Relaxed point defects in AlSiNC (Pmc21)

Each is one defect in a periodic cell, named by the atoms that it adds and removes. Nearby atoms may have rearranged, and its site needn't be the most stable one. Unless it was free, the lattice is the bulk crystal's, which may come from another functional.

One interstitial C atom (Al24C25N24Si24, charge +1, atomic moments summing to 0.5 μB), loosely relaxed in r2SCAN:
97
Lattice="0 0 -10.0605 9.26 0 -5.0302 0 -10.7009 0" pbc="T T T"
C 7.717 -6.288 -13.282
C 6.179 -3.643 -13.248
N 6.193 -8.856 -13.131
N 7.716 -0.877 -13.148
Si 9.259 -7.259 -12.97
Al 7.733 -9.807 -12.561
Si 6.193 -7.123 -12.599
Si 7.725 -4.485 -12.635
Al 6.174 -1.8 -12.563
Al 4.647 -9.785 -12.52
N 1.582 -9.876 -10.676
C 3.108 -7.088 -10.722
C 6.193 -7.055 -10.729
C 1.55 -4.405 -10.722
C 4.63 -4.423 -10.723
C 7.692 -4.357 -10.731
N 7.721 -9.882 -10.644
N 4.646 -9.837 -10.622
N 3.099 -1.85 -10.619
N 6.156 -1.832 -10.629
C 9.247 -6.633 -10.337
Si 1.568 -6.214 -10.155
Si 4.624 -6.224 -10.1
Si 3.093 -3.576 -10.073
Si 6.147 -3.54 -10.078
Al 3.095 -8.92 -10.037
Al 6.19 -8.904 -10.048
Si 7.551 -6.058 -9.993
Al 7.71 -0.953 -10.019
Al 1.554 -0.931 -10.014
Al 4.629 -0.903 -10.004
N 0.001 -8.99 -8.318
C 1.551 -6.291 -8.266
C 4.624 -6.285 -8.204
C 0.006 -3.643 -8.213
C 3.09 -3.647 -8.218
C 6.17 -3.624 -8.219
N 3.081 -8.856 -8.095
N 6.172 -8.85 -8.119
C 7.682 -6.258 -8.143
N 1.555 -0.876 -8.118
N 4.634 -0.85 -8.108
N 7.722 -0.862 -8.128
Si 3.071 -7.125 -7.562
Si 1.544 -4.496 -7.607
Si 4.633 -4.484 -7.589
Si 7.714 -4.448 -7.57
Al 1.541 -9.803 -7.519
Al 4.63 -9.785 -7.49
Al 7.699 -9.795 -7.523
Si 6.149 -7.134 -7.542
Al 0.008 -1.802 -7.536
Al 3.097 -1.803 -7.533
Al 6.173 -1.788 -7.522
C 0.158 -7.57 -6.192
C 3.075 -7.06 -5.686
C 6.168 -7.088 -5.697
C 1.563 -4.384 -5.7
C 4.643 -4.431 -5.693
C 7.722 -4.409 -5.691
N 1.593 -9.927 -5.602
N 7.698 -9.878 -5.649
N 4.64 -9.845 -5.593
N 0.009 -1.851 -5.598
N 3.12 -1.854 -5.6
N 6.177 -1.853 -5.591
Si 4.647 -6.227 -5.069
Si 7.702 -6.214 -5.116
Si 3.123 -3.559 -5.051
Al 0.039 -9.127 -4.987
Al 3.099 -8.917 -5.015
Al 6.185 -8.922 -5.014
Si 0.002 -3.565 -5.043
Si 6.177 -3.578 -5.043
Al 1.575 -0.976 -4.978
Al 4.645 -0.913 -4.976
Al 7.721 -0.933 -4.985
Si 1.706 -6.081 -4.929
C 4.647 -6.285 -3.175
C 0.007 -3.637 -3.188
C 3.101 -3.627 -3.192
N 0.014 -8.852 -3.104
N 3.108 -8.851 -3.085
C 1.601 -6.258 -3.091
N 1.553 -0.868 -3.089
N 4.637 -0.85 -3.079
Si 4.638 -4.483 -2.56
Al 1.584 -9.799 -2.488
Si 0.01 -7.11 -2.539
Si 3.129 -7.135 -2.503
Si 1.561 -4.449 -2.538
Al 0.006 -1.793 -2.498
Al 3.102 -1.792 -2.49
C 0.002 -7.081 -0.68
N 0.006 -1.853 -0.565
Al 0.009 -8.985 -0.12
Si 0.007 -3.577 -0.01

One interstitial C atom (Al24C25N24Si24, charge +3, atomic moments summing to 0.6 μB), loosely relaxed in r2SCAN:
97
Lattice="0 0 -10.0605 9.26 0 -5.0302 0 -10.7009 0" pbc="T T T"
Al 9.257 -8.921 -15.067
C 7.726 -6.277 -13.244
C 6.175 -3.629 -13.245
N 6.174 -8.866 -13.131
N 7.716 -0.853 -13.133
Si 6.174 -7.141 -12.62
Si 7.724 -4.47 -12.647
Al 6.174 -1.78 -12.559
Al 4.626 -9.788 -12.515
Al 7.722 -9.788 -12.514
C 6.174 -7.085 -10.763
C 3.082 -7.069 -10.737
C 1.546 -4.417 -10.73
C 4.62 -4.416 -10.749
C 7.728 -4.416 -10.749
N 4.629 -9.856 -10.614
N 7.72 -9.854 -10.613
N 1.543 -9.836 -10.62
N 6.175 -1.855 -10.609
N 3.085 -1.846 -10.621
Si 4.635 -6.217 -10.215
Si 7.712 -6.216 -10.215
Si 6.174 -3.582 -10.191
Al 3.092 -8.91 -10.05
Al 6.174 -8.926 -10.061
Si 1.553 -6.208 -10.122
Si 0.028 -3.559 -10.056
Si 3.082 -3.565 -10.1
Al 9.258 -8.91 -10.049
Al 1.549 -0.905 -10.003
Al 4.625 -0.926 -10.012
Al 7.725 -0.925 -10.012
C 4.825 -6.175 -8.27
C 7.526 -6.175 -8.265
C 6.174 -5.387 -8.349
C 6.174 -3.843 -8.269
C 1.573 -6.27 -8.225
C 0.004 -3.62 -8.214
C 3.051 -3.608 -8.23
N 6.174 -8.912 -8.104
N 0.004 -8.846 -8.107
N 3.125 -8.83 -8.106
N 9.221 -8.829 -8.105
N 4.642 -0.91 -8.107
N 7.706 -0.909 -8.107
N 1.549 -0.832 -8.106
Si 0.009 -7.131 -7.571
Si 1.522 -4.471 -7.591
Al 1.542 -9.77 -7.485
Al 4.626 -9.837 -7.48
Al 7.722 -9.836 -7.479
Si 6.174 -7.302 -7.461
Si 3.055 -7.148 -7.53
Si 4.483 -4.391 -7.488
Si 7.867 -4.39 -7.488
Al 0.004 -1.775 -7.522
Al 3.062 -1.772 -7.51
Al 6.174 -1.806 -7.503
C 0.006 -7.068 -5.708
C 3.099 -7.062 -5.705
C 6.174 -7.093 -5.67
C 9.249 -7.061 -5.704
C 1.543 -4.417 -5.7
C 4.621 -4.414 -5.665
C 7.729 -4.414 -5.666
N 4.631 -9.864 -5.593
N 7.718 -9.863 -5.592
N 1.545 -9.836 -5.59
N 6.175 -1.87 -5.601
N 0.004 -1.845 -5.591
N 3.08 -1.847 -5.584
Si 1.536 -6.207 -5.09
Si 4.625 -6.226 -5.062
Si 7.723 -6.226 -5.062
Si 0.007 -3.565 -5.07
Al 6.174 -8.954 -4.981
Al 3.092 -8.922 -5.007
Si 3.062 -3.559 -5.025
Si 6.175 -3.571 -5.027
Al 1.54 -0.905 -4.973
Al 4.624 -0.929 -4.965
Al 7.726 -0.928 -4.964
C 1.513 -6.27 -3.192
C 4.622 -6.277 -3.185
C 0.037 -3.607 -3.201
C 3.084 -3.621 -3.182
N 3.083 -8.846 -3.078
N 4.631 -0.854 -3.073
N 1.538 -0.831 -3.075
Si 1.566 -4.471 -2.559
Si 4.625 -4.47 -2.587
Al 1.546 -9.769 -2.455
Si 0.032 -7.145 -2.499
Si 3.079 -7.132 -2.54
Al 0.026 -1.772 -2.48
Al 3.084 -1.775 -2.492
N 0.009 -1.847 -0.555

One interstitial C atom (Al24C25N24Si24, charge -1, atomic moments summing to 0.6 μB), loosely relaxed in r2SCAN:
97
Lattice="0 0 -10.0605 9.26 0 -5.0302 0 -10.7009 0" pbc="T T T"
C 6.189 -3.665 -13.26
C 9.252 -3.626 -13.251
N 6.196 -8.845 -13.159
C 7.731 -6.287 -13.249
N 7.681 -0.837 -13.148
Al 4.645 -9.775 -12.575
Si 6.189 -7.127 -12.597
Si 7.73 -4.495 -12.627
Al 6.173 -1.81 -12.611
Al 7.725 -9.782 -12.513
Al 9.162 -1.798 -12.529
N 4.64 -9.808 -10.716
C 3.103 -7.072 -10.737
C 6.192 -7.075 -10.737
C 1.568 -4.423 -10.733
C 4.651 -4.428 -10.734
C 7.741 -4.434 -10.733
N 3.116 -1.87 -10.683
N 6.208 -1.893 -10.729
N 1.567 -9.854 -10.615
N 7.722 -9.857 -10.612
N 9.251 -1.849 -10.606
Si 1.564 -6.219 -10.117
Si 4.648 -6.22 -10.115
Si 7.735 -6.227 -10.116
Si 3.113 -3.565 -10.1
Si 6.199 -3.569 -10.108
Al 4.67 -0.883 -10.088
Al 0.023 -8.915 -10.041
Al 3.119 -8.925 -10.028
Al 6.166 -8.93 -10.037
Al 1.609 -0.919 -9.966
Al 7.672 -0.93 -9.965
C 5.249 -0.702 -8.269
N 3.841 -0.507 -8.316
C 7.749 -6.274 -8.219
C 1.541 -6.245 -8.219
C 4.646 -6.234 -8.217
C 3.09 -3.598 -8.23
C 6.227 -3.63 -8.234
N 0.008 -8.846 -8.106
N 6.188 -8.788 -8.105
N 3.066 -8.736 -8.101
N 1.351 -0.854 -8.091
N 7.909 -0.86 -8.087
Si 0.015 -7.122 -7.569
Si 3.088 -7.055 -7.569
Si 6.194 -7.083 -7.573
Si 1.542 -4.462 -7.607
Si 7.761 -4.488 -7.607
Si 4.656 -4.432 -7.611
Al 1.571 -9.785 -7.507
Al 7.709 -9.797 -7.501
Al 4.609 -9.681 -7.463
Al 2.871 -1.791 -7.494
Al 6.434 -1.841 -7.438
C 0.019 -7.074 -5.708
C 6.191 -7.052 -5.712
C 3.101 -7.044 -5.708
C 1.558 -4.411 -5.707
C 4.654 -4.404 -5.712
C 7.748 -4.425 -5.707
N 1.557 -9.844 -5.6
N 4.637 -9.824 -5.582
N 7.733 -9.846 -5.596
N 3.09 -1.846 -5.599
N 6.245 -1.873 -5.539
Si 1.556 -6.215 -5.084
Si 4.648 -6.209 -5.088
Si 7.742 -6.223 -5.086
Si 3.107 -3.581 -5.057
Al 0.007 -8.918 -5.01
Al 3.086 -8.892 -5.018
Al 6.198 -8.898 -5.021
Si 0.014 -3.574 -5.047
Si 6.206 -3.599 -5.04
Al 1.541 -0.908 -4.976
Al 4.665 -0.917 -5.03
Al 7.774 -0.91 -4.963
C 1.563 -6.283 -3.186
C 4.646 -6.286 -3.19
C 0.042 -3.636 -3.189
C 3.112 -3.646 -3.205
N 0.017 -8.856 -3.075
N 3.091 -8.844 -3.096
N 4.649 -0.855 -3.128
N 1.615 -0.844 -3.091
Si 1.572 -4.488 -2.569
Si 4.649 -4.492 -2.569
Al 1.565 -9.784 -2.454
Si 0.021 -7.13 -2.539
Si 3.104 -7.126 -2.535
Al 0.12 -1.8 -2.482
Al 3.13 -1.799 -2.528
C 0.022 -7.075 -0.678
N 0.053 -1.851 -0.558
Si 0.027 -3.573 -0.021

One interstitial C atom (Al24C25N24Si24, charge -3, atomic moments summing to 0.7 μB), relaxed in r2SCAN:
97
Lattice="0 0 -10.0605 9.26 0 -5.0302 0 -10.7009 0" pbc="T T T"
C 6.173 -3.656 -13.286
N 6.173 -8.853 -13.182
C 7.72 -6.288 -13.231
C 9.248 -3.649 -13.233
N 7.687 -0.859 -13.213
Al 4.629 -9.797 -12.561
Al 7.718 -9.795 -12.565
Si 6.173 -7.155 -12.578
Si 7.708 -4.493 -12.624
Al 6.172 -1.801 -12.615
Al 9.17 -1.788 -12.541
N 6.174 -1.93 -10.75
N 4.563 -9.854 -10.713
N 7.787 -9.85 -10.718
C 3.082 -7.077 -10.735
C 6.173 -7.136 -10.714
C 1.548 -4.433 -10.725
C 4.63 -4.444 -10.731
C 7.717 -4.444 -10.731
N 1.53 -9.854 -10.625
N 3.126 -1.854 -10.617
N 9.221 -1.854 -10.619
Al 3.095 -8.927 -10.056
Al 9.254 -8.926 -10.058
Si 1.543 -6.233 -10.114
Si 4.645 -6.241 -10.107
Si 7.701 -6.241 -10.107
Si 0.014 -3.579 -10.058
Si 3.092 -3.567 -10.081
Si 6.173 -3.57 -10.115
Si 9.255 -3.567 -10.081
Al 1.59 -0.921 -9.972
Al 6.177 -9.092 -9.891
Al 4.741 -0.885 -9.876
Al 7.61 -0.883 -9.882
C 6.181 -0.084 -8.715
C 1.537 -6.301 -8.215
C 4.609 -6.187 -8.21
C 7.735 -6.189 -8.211
C 3.025 -3.646 -8.224
C 6.173 -3.557 -8.24
N 0.012 -8.852 -8.139
N 3.111 -8.843 -8.12
N 9.235 -8.842 -8.121
N 1.411 -0.853 -8.093
N 6.169 -8.545 -7.998
N 4.237 -0.923 -8.001
N 8.108 -0.923 -8.006
Al 4.759 -9.844 -7.57
Al 7.588 -9.841 -7.572
Si 0.001 -7.143 -7.566
Si 3.11 -7.124 -7.576
Si 9.236 -7.123 -7.577
Si 1.526 -4.512 -7.593
Si 4.609 -4.404 -7.613
Si 7.736 -4.405 -7.613
Al 6.17 -1.634 -7.609
Al 1.567 -9.791 -7.501
Si 6.172 -6.943 -7.522
Al 2.869 -1.858 -7.459
C 0.005 -7.076 -5.705
C 3.097 -7.06 -5.709
C 9.248 -7.06 -5.71
C 6.173 -6.98 -5.666
C 1.538 -4.433 -5.695
C 4.617 -4.387 -5.707
C 7.729 -4.387 -5.707
N 1.559 -9.855 -5.595
N 4.644 -9.832 -5.619
N 7.703 -9.832 -5.621
N 6.173 -1.832 -5.637
N 3.016 -1.872 -5.547
Al 6.173 -8.877 -5.071
Si 1.544 -6.233 -5.083
Si 4.627 -6.189 -5.067
Si 7.719 -6.189 -5.067
Si 6.173 -3.55 -5.082
Al 4.61 -0.913 -5.059
Al 7.736 -0.913 -5.059
Al 3.105 -8.916 -5.042
Al 9.243 -8.916 -5.043
Si 3.072 -3.579 -5.027
Al 1.497 -0.921 -4.941
C 1.548 -6.301 -3.184
C 4.626 -6.288 -3.171
C 0.06 -3.647 -3.195
C 3.098 -3.649 -3.172
N 4.658 -0.859 -3.152
N 3.076 -8.853 -3.107
N 1.673 -0.853 -3.061
Si 1.56 -4.512 -2.563
Si 4.638 -4.493 -2.564
Al 1.52 -9.79 -2.471
Si 3.086 -7.144 -2.536
Al 3.175 -1.788 -2.479
Al 0.214 -1.859 -2.43
N 0.07 -1.873 -0.518

One interstitial Al atom (Al25C24N24Si24, charge +3), loosely relaxed in r2SCAN:
97
Lattice="0 0 -10.0605 9.26 0 -5.0302 0 -10.7009 0" pbc="T T T"
Al 9.257 -8.924 -15.073
C 7.727 -6.283 -13.224
C 6.175 -3.622 -13.221
C 9.255 -3.628 -13.222
N 6.174 -8.845 -13.097
N 7.724 -0.842 -13.131
Si 6.175 -7.12 -12.606
Si 7.717 -4.479 -12.635
Al 6.174 -1.748 -12.593
Al 4.621 -9.779 -12.512
Al 7.727 -9.778 -12.511
C 2.998 -7.12 -10.774
C 6.173 -7.035 -10.694
C 1.546 -4.424 -10.713
C 4.646 -4.431 -10.698
C 7.7 -4.433 -10.697
N 1.535 -9.862 -10.619
N 4.622 -9.825 -10.609
N 7.725 -9.825 -10.608
N 3.094 -1.85 -10.604
N 6.174 -1.764 -10.646
N 9.255 -1.85 -10.604
Si 4.47 -6.303 -10.244
Si 7.878 -6.307 -10.25
Si 6.173 -3.412 -10.196
Si 1.506 -6.214 -10.111
Si 3.072 -3.564 -10.057
Al 3.061 -8.941 -10.027
Al 6.174 -8.925 -10.022
Si 0.011 -3.566 -10.048
Al 1.538 -0.923 -9.989
Al 4.605 -0.884 -9.992
Al 7.743 -0.884 -9.991
Al 6.176 -5.411 -9.094
C 1.559 -6.276 -8.222
C 4.648 -6.276 -8.223
C 7.7 -6.277 -8.224
C 6.174 -3.658 -8.243
C 3.061 -3.62 -8.201
N 0.005 -8.857 -8.116
N 3.095 -8.851 -8.099
N 6.174 -8.887 -8.086
N 9.252 -8.851 -8.098
N 1.543 -0.851 -8.095
N 4.63 -0.873 -8.098
N 7.717 -0.872 -8.097
Si 0.03 -7.146 -7.605
Si 3.075 -7.139 -7.557
Si 1.526 -4.478 -7.577
Al 1.541 -9.787 -7.483
Al 4.621 -9.81 -7.469
Al 7.727 -9.809 -7.468
Si 6.175 -7.244 -7.465
Si 4.536 -4.421 -7.502
Si 7.814 -4.419 -7.503
Al 0.001 -1.782 -7.511
Al 3.07 -1.78 -7.501
Al 6.174 -1.778 -7.507
C 0.092 -7.121 -5.744
C 3.111 -7.069 -5.705
C 6.174 -7.082 -5.66
C 9.239 -7.068 -5.707
C 1.541 -4.424 -5.682
C 4.631 -4.42 -5.656
C 7.719 -4.418 -5.659
N 1.553 -9.862 -5.589
N 4.636 -9.855 -5.582
N 7.713 -9.854 -5.581
N 3.087 -1.855 -5.573
N 6.175 -1.857 -5.584
Si 1.584 -6.214 -5.081
Si 4.631 -6.228 -5.06
Si 7.718 -6.226 -5.062
Al 0.027 -8.942 -4.996
Al 3.093 -8.925 -5.013
Al 6.174 -8.937 -4.974
Si 0.014 -3.564 -5.028
Si 3.078 -3.567 -5.018
Si 6.175 -3.565 -5.021
Al 1.551 -0.923 -4.959
Al 4.624 -0.92 -4.965
Al 7.726 -0.919 -4.964
C 1.529 -6.276 -3.192
C 4.622 -6.283 -3.162
C 0.028 -3.619 -3.172
C 3.094 -3.629 -3.162
N 3.082 -8.857 -3.086
N 1.545 -0.851 -3.065
N 4.624 -0.843 -3.072
Si 3.059 -7.146 -2.574
Si 4.633 -4.478 -2.575
Al 1.547 -9.787 -2.453
Si 0.012 -7.138 -2.528
Si 1.563 -4.478 -2.548
Al 0.018 -1.779 -2.472
Al 3.088 -1.783 -2.481
N 0.003 -1.854 -0.544

One interstitial Al atom (Al25C24N24Si24, charge +2, atomic moments summing to 0.4 μB), loosely relaxed in r2SCAN:
97
Lattice="0 0 -10.0605 9.26 0 -5.0302 0 -10.7009 0" pbc="T T T"
Al 9.259 -8.92 -15.068
C 7.725 -6.282 -13.232
C 6.174 -3.625 -13.231
N 6.174 -8.863 -13.124
N 7.724 -0.847 -13.127
Si 6.174 -7.132 -12.608
Si 7.727 -4.47 -12.642
Al 6.175 -1.765 -12.573
Al 4.627 -9.782 -12.51
Al 7.722 -9.781 -12.51
C 3.023 -7.107 -10.768
C 6.174 -7.075 -10.732
C 1.54 -4.422 -10.723
C 4.6 -4.408 -10.744
C 7.746 -4.407 -10.745
N 1.537 -9.854 -10.619
N 4.625 -9.841 -10.609
N 7.723 -9.841 -10.608
N 3.083 -1.844 -10.609
N 6.175 -1.8 -10.639
Si 4.524 -6.262 -10.252
Si 7.826 -6.263 -10.253
Si 6.173 -3.495 -10.181
Si 1.523 -6.216 -10.114
Si 0.019 -3.562 -10.054
Si 3.073 -3.565 -10.08
Al 3.072 -8.93 -10.034
Al 6.174 -8.923 -10.036
Al 1.54 -0.916 -9.993
Al 4.616 -0.908 -9.999
Al 7.733 -0.908 -9.999
Al 6.175 -5.419 -8.903
C 1.556 -6.276 -8.223
C 4.631 -6.291 -8.203
C 7.718 -6.293 -8.202
C 0.006 -3.622 -8.212
C 3.059 -3.615 -8.212
C 6.173 -3.632 -8.202
N 0.002 -8.858 -8.112
N 3.092 -8.852 -8.101
N 6.173 -8.901 -8.085
N 9.255 -8.853 -8.101
N 4.629 -0.873 -8.101
N 7.719 -0.872 -8.101
N 1.541 -0.846 -8.099
Si 0.023 -7.14 -7.594
Si 3.067 -7.14 -7.552
Si 1.527 -4.477 -7.586
Al 1.54 -9.784 -7.483
Al 4.614 -9.814 -7.474
Al 7.734 -9.814 -7.473
Si 4.524 -4.405 -7.483
Si 7.824 -4.404 -7.485
Al 0.002 -1.785 -7.512
Al 3.069 -1.777 -7.51
Al 6.174 -1.769 -7.499
Si 6.175 -7.272 -7.443
C 0.066 -7.107 -5.739
C 3.101 -7.071 -5.702
C 9.249 -7.071 -5.703
C 1.548 -4.422 -5.693
C 7.723 -4.414 -5.651
N 1.551 -9.853 -5.588
N 4.63 -9.857 -5.586
N 7.718 -9.856 -5.585
C 6.174 -7.087 -5.648
C 4.627 -4.413 -5.648
N 0.006 -1.844 -5.579
N 3.086 -1.848 -5.582
N 6.175 -1.846 -5.577
Si 1.567 -6.216 -5.084
Si 4.623 -6.228 -5.057
Si 7.726 -6.228 -5.058
Al 0.016 -8.929 -5.003
Al 3.09 -8.92 -5.008
Al 6.174 -8.947 -4.979
Si 0.015 -3.566 -5.05
Si 3.071 -3.563 -5.025
Si 6.176 -3.56 -5.02
Al 1.549 -0.915 -4.964
Al 4.624 -0.92 -4.96
Al 7.725 -0.92 -4.958
C 1.531 -6.277 -3.193
C 4.622 -6.282 -3.171
C 0.029 -3.614 -3.182
C 3.082 -3.621 -3.182
N 3.085 -8.858 -3.081
N 1.547 -0.846 -3.069
N 4.625 -0.847 -3.068
Si 3.066 -7.141 -2.563
Si 1.562 -4.477 -2.556
Si 4.621 -4.47 -2.58
Al 1.548 -9.784 -2.453
Si 0.022 -7.141 -2.522
Al 0.02 -1.776 -2.48
Al 3.086 -1.785 -2.483
N 0.002 -1.848 -0.552

One interstitial Si atom (Al24C24N24Si25, charge +4), loosely relaxed in r2SCAN:
97
Lattice="0 0 -10.0605 9.26 0 -5.0302 0 -10.7009 0" pbc="T T T"
Al 9.257 -8.925 -15.074
C 7.729 -6.279 -13.225
C 6.174 -3.62 -13.225
C 9.258 -3.624 -13.222
N 6.174 -8.837 -13.084
N 7.721 -0.841 -13.131
Si 7.718 -4.474 -12.654
Si 6.174 -7.111 -12.621
Al 6.174 -1.748 -12.587
Al 4.62 -9.779 -12.508
Al 7.728 -9.779 -12.507
C 3.011 -7.11 -10.767
C 6.172 -7.022 -10.68
C 1.544 -4.421 -10.714
C 4.635 -4.422 -10.713
C 7.712 -4.424 -10.712
N 1.537 -9.854 -10.621
N 4.627 -9.827 -10.606
N 7.721 -9.826 -10.605
N 3.092 -1.849 -10.606
N 6.174 -1.792 -10.636
N 9.256 -1.848 -10.606
Si 4.488 -6.269 -10.276
Si 7.859 -6.27 -10.283
Si 6.173 -3.457 -10.224
Si 1.51 -6.209 -10.115
Si 3.065 -3.555 -10.061
Al 3.066 -8.939 -10.031
Al 6.173 -8.932 -10.014
Si 0.016 -3.558 -10.046
Al 1.54 -0.916 -9.991
Al 4.609 -0.892 -9.997
Al 7.739 -0.892 -9.997
Si 6.179 -5.452 -8.985
C 6.175 -3.736 -8.269
C 1.561 -6.275 -8.226
C 4.687 -6.254 -8.224
C 7.664 -6.256 -8.22
C 3.06 -3.62 -8.204
N 0.005 -8.852 -8.115
N 6.174 -8.892 -8.079
N 3.104 -8.848 -8.102
N 9.243 -8.847 -8.101
N 4.635 -0.888 -8.102
N 7.713 -0.886 -8.101
N 1.545 -0.847 -8.097
Si 0.03 -7.147 -7.604
Si 3.064 -7.15 -7.562
Si 1.523 -4.478 -7.577
Al 1.54 -9.785 -7.484
Al 4.619 -9.823 -7.467
Al 7.729 -9.822 -7.465
Si 4.512 -4.414 -7.482
Si 7.839 -4.413 -7.481
Al 0.002 -1.775 -7.513
Al 3.066 -1.776 -7.501
Al 6.175 -1.781 -7.515
Si 6.175 -7.278 -7.431
C 0.078 -7.11 -5.737
C 3.112 -7.064 -5.716
C 9.237 -7.064 -5.715
C 1.542 -4.421 -5.684
C 4.629 -4.417 -5.651
C 7.721 -4.416 -5.652
N 1.551 -9.854 -5.591
N 4.637 -9.856 -5.58
N 7.712 -9.855 -5.579
C 6.174 -7.083 -5.644
N 3.085 -1.853 -5.575
N 6.175 -1.865 -5.599
Si 1.579 -6.209 -5.085
Si 4.626 -6.226 -5.058
Si 7.723 -6.225 -5.06
Al 0.022 -8.939 -5
Al 3.092 -8.925 -5.014
Al 6.174 -8.946 -4.964
Si 0.022 -3.554 -5.03
Si 3.073 -3.558 -5.016
Si 6.175 -3.561 -5.022
Al 1.55 -0.916 -4.961
Al 4.623 -0.921 -4.965
Al 7.727 -0.921 -4.964
C 1.527 -6.274 -3.194
C 4.619 -6.278 -3.164
C 0.029 -3.618 -3.174
C 3.09 -3.624 -3.162
N 3.082 -8.852 -3.085
N 1.543 -0.847 -3.067
N 4.627 -0.842 -3.071
Si 3.058 -7.147 -2.572
Si 4.631 -4.473 -2.593
Al 1.547 -9.785 -2.454
Si 0.025 -7.149 -2.531
Si 1.565 -4.477 -2.547
Al 0.022 -1.775 -2.471
Al 3.086 -1.776 -2.482
N 0.004 -1.852 -0.545

One interstitial Si atom (Al24C24N24Si25, charge +3, atomic moments summing to 0.5 μB), loosely relaxed in r2SCAN:
97
Lattice="0 0 -10.0605 9.26 0 -5.0302 0 -10.7009 0" pbc="T T T"
C 7.726 -6.281 -13.232
C 6.174 -3.623 -13.233
N 6.174 -8.868 -13.125
N 7.721 -0.848 -13.131
Si 7.726 -4.468 -12.653
Si 6.174 -7.143 -12.627
Al 6.174 -1.762 -12.573
Al 4.623 -9.785 -12.511
Al 7.724 -9.785 -12.51
C 3.046 -7.092 -10.758
C 6.173 -7.098 -10.752
C 1.542 -4.421 -10.722
C 4.605 -4.406 -10.748
C 7.744 -4.405 -10.748
N 1.541 -9.847 -10.62
N 4.624 -9.847 -10.61
N 7.724 -9.847 -10.609
N 3.085 -1.845 -10.61
N 6.175 -1.82 -10.631
Si 4.566 -6.25 -10.271
Si 7.782 -6.249 -10.272
Si 6.174 -3.518 -10.211
Si 1.532 -6.213 -10.116
Si 3.069 -3.561 -10.081
Al 0 -8.92 -10.041
Al 3.078 -8.924 -10.039
Al 6.174 -8.94 -10.041
Si 0.025 -3.557 -10.049
Al 1.542 -0.91 -9.995
Al 4.618 -0.912 -10.002
Al 7.731 -0.912 -10.002
Si 6.175 -5.412 -8.813
C 1.558 -6.274 -8.224
C 4.671 -6.27 -8.199
C 7.677 -6.27 -8.196
C 6.175 -3.678 -8.213
C 0.004 -3.619 -8.207
C 3.055 -3.612 -8.214
N 0.001 -8.853 -8.113
N 6.174 -8.904 -8.088
N 3.101 -8.845 -8.104
N 9.246 -8.844 -8.104
N 4.632 -0.884 -8.103
N 7.716 -0.883 -8.103
N 1.543 -0.84 -8.101
Si 0.021 -7.14 -7.589
Si 3.06 -7.144 -7.552
Si 1.522 -4.477 -7.585
Al 1.538 -9.778 -7.484
Al 4.612 -9.822 -7.475
Al 7.736 -9.822 -7.475
Si 4.495 -4.391 -7.464
Si 7.854 -4.39 -7.464
Al 0.003 -1.777 -7.514
Al 3.064 -1.77 -7.508
Al 6.175 -1.769 -7.502
Si 6.175 -7.3 -7.421
C 0.042 -7.091 -5.728
C 3.099 -7.065 -5.707
C 9.25 -7.065 -5.708
C 1.548 -4.421 -5.693
N 4.63 -9.858 -5.589
N 7.719 -9.858 -5.589
N 1.548 -9.846 -5.59
C 6.174 -7.089 -5.639
C 4.624 -4.413 -5.644
C 7.725 -4.413 -5.644
N 6.175 -1.855 -5.588
N 0.004 -1.844 -5.58
N 3.084 -1.848 -5.581
Si 1.556 -6.212 -5.086
Si 4.619 -6.229 -5.055
Si 7.73 -6.229 -5.055
Si 0.02 -3.56 -5.051
Al 6.174 -8.958 -4.976
Al 0.01 -8.924 -5.009
Al 3.089 -8.921 -5.01
Si 3.065 -3.557 -5.019
Si 6.175 -3.559 -5.019
Al 1.547 -0.909 -4.966
Al 4.622 -0.921 -4.963
Al 7.727 -0.921 -4.962
C 1.528 -6.274 -3.193
C 4.622 -6.281 -3.172
C 0.034 -3.612 -3.185
C 3.083 -3.619 -3.176
N 3.086 -8.853 -3.083
N 1.545 -0.84 -3.071
N 4.627 -0.849 -3.071
Si 3.068 -7.141 -2.558
Si 1.566 -4.477 -2.554
Si 4.622 -4.469 -2.592
Al 1.549 -9.778 -2.454
Si 0.028 -7.144 -2.521
Al 0.024 -1.77 -2.477
Al 3.085 -1.777 -2.484
N 0.005 -1.848 -0.551
